Relaxed point defects in CdGeIn2N4 (I-42m)

Each is one defect in a periodic cell, named by the atoms that it adds and removes. Nearby atoms may have rearranged, and its site needn't be the most stable one. Unless it was free, the lattice is the bulk crystal's, which may come from another functional.

In in place of one Cd atom (Cd7Ge8In17N32, charge +1), relaxed in r2SCAN:
64
Lattice="-9.9396 0 0 0 -9.9396 0 -4.9698 -4.9698 9.2716" pbc="T T T"
Ge -2.47 -7.47 0.02
Ge -7.467 -2.472 0.021
N -8.589 -8.59 1.057
N -3.557 -8.544 1.101
N -6.4 -6.401 1.09
N -1.395 -6.383 1.102
N -8.544 -3.557 1.102
N -3.539 -3.54 1.09
N -6.382 -1.395 1.103
N -1.351 -1.351 1.056
In -7.447 -9.944 2.34
In -2.493 -9.938 2.339
In -4.971 -7.458 2.31
In -9.942 -7.449 2.34
In -7.456 -4.973 2.309
In -2.483 -4.969 2.309
In -9.936 -2.494 2.339
In -4.967 -2.485 2.309
N -8.869 -11.012 3.539
N -3.894 -11.021 3.537
N -11.012 -8.869 3.54
N -6.046 -8.86 3.538
N -8.858 -6.047 3.537
N -3.894 -6.047 3.521
N -11.02 -3.895 3.537
N -6.047 -3.894 3.521
Cd -12.422 -12.424 4.639
Ge -4.968 -9.941 4.637
Cd -7.456 -7.457 4.64
Cd -2.487 -7.453 4.62
Ge -9.938 -4.971 4.637
Ge -4.969 -4.971 4.621
Cd -7.453 -2.487 4.619
Ge -9.939 -9.941 4.651
N -11.018 -11.018 5.747
N -6.052 -11.018 5.733
N -8.862 -8.861 5.747
N -3.886 -8.861 5.733
N -11.019 -6.052 5.733
N -6.043 -6.043 5.729
N -8.862 -3.886 5.733
N -3.897 -3.896 5.728
In -4.966 -12.419 6.93
In -4.973 -7.463 6.93
In -12.418 -4.967 6.93
In -7.462 -4.974 6.93
In -9.938 -12.427 6.96
In -12.426 -9.939 6.96
In -7.453 -9.942 6.959
In -9.942 -7.454 6.959
N -6.323 -13.558 8.214
N -11.355 -13.513 8.168
N -13.513 -11.354 8.168
N -8.508 -11.372 8.179
N -11.372 -8.508 8.179
N -6.367 -8.525 8.167
N -8.526 -6.367 8.167
N -13.557 -6.323 8.214
Ge -12.438 -12.44 9.252
Cd -9.94 -9.94 9.266
Cd -4.97 -9.939 9.266
Ge -7.44 -7.442 9.251
Cd -9.94 -4.97 9.266
In -4.969 -4.971 9.268

In in place of one Ge atom (Cd8Ge7In17N32, charge -1), relaxed in r2SCAN:
64
Lattice="-9.9396 0 0 0 -9.9396 0 -4.9698 -4.9698 9.2716" pbc="T T T"
Cd -9.939 -9.941 0.028
Ge -7.462 -7.465 0.016
Ge -2.477 -2.479 0.017
N -8.531 -8.532 1.123
N -3.595 -8.513 1.059
N -6.371 -6.373 1.091
N -1.426 -6.346 1.061
N -8.512 -3.595 1.058
N -3.567 -3.569 1.092
N -6.346 -1.428 1.06
N -1.408 -1.41 1.122
In -7.423 -9.963 2.288
In -2.52 -9.921 2.284
In -9.959 -7.423 2.286
In -4.964 -7.449 2.311
In -7.447 -4.966 2.309
In -2.493 -4.977 2.312
In -9.917 -2.52 2.286
In -4.975 -2.494 2.31
N -8.733 -11.149 3.416
N -11.152 -8.73 3.413
N -3.906 -11.018 3.521
N -6.033 -8.865 3.521
N -8.862 -6.034 3.521
N -3.903 -6.039 3.535
N -11.015 -3.908 3.521
N -6.038 -3.904 3.533
In -9.943 -9.94 4.636
Ge -4.969 -9.942 4.637
Cd -7.436 -7.438 4.614
Cd -2.504 -7.437 4.649
Ge -9.938 -4.972 4.637
Ge -4.969 -4.971 4.637
Cd -7.437 -2.504 4.645
Cd -2.502 -2.504 4.613
N -6.037 -11.018 5.748
N -11.016 -6.036 5.75
N -6.04 -6.04 5.737
N -8.861 -3.905 5.749
N -3.901 -3.9 5.737
N -3.906 -8.863 5.75
N -11.153 -11.152 5.857
N -8.73 -8.728 5.855
In -9.96 -12.46 6.984
In -4.965 -12.433 6.959
In -12.46 -9.962 6.985
In -7.422 -9.92 6.984
In -9.918 -7.422 6.986
In -4.976 -7.448 6.96
In -12.432 -4.965 6.959
In -7.446 -4.977 6.96
N -8.53 -11.351 8.15
N -11.351 -8.531 8.147
N -11.368 -13.532 8.21
N -6.373 -13.507 8.179
N -13.534 -11.369 8.213
N -6.35 -8.512 8.21
N -13.505 -6.375 8.178
N -8.512 -6.347 8.213
Cd -9.939 -9.939 9.233
Ge -7.46 -12.418 9.258
Cd -4.972 -9.939 9.267
Ge -12.415 -7.464 9.257
Cd -9.941 -4.97 9.268
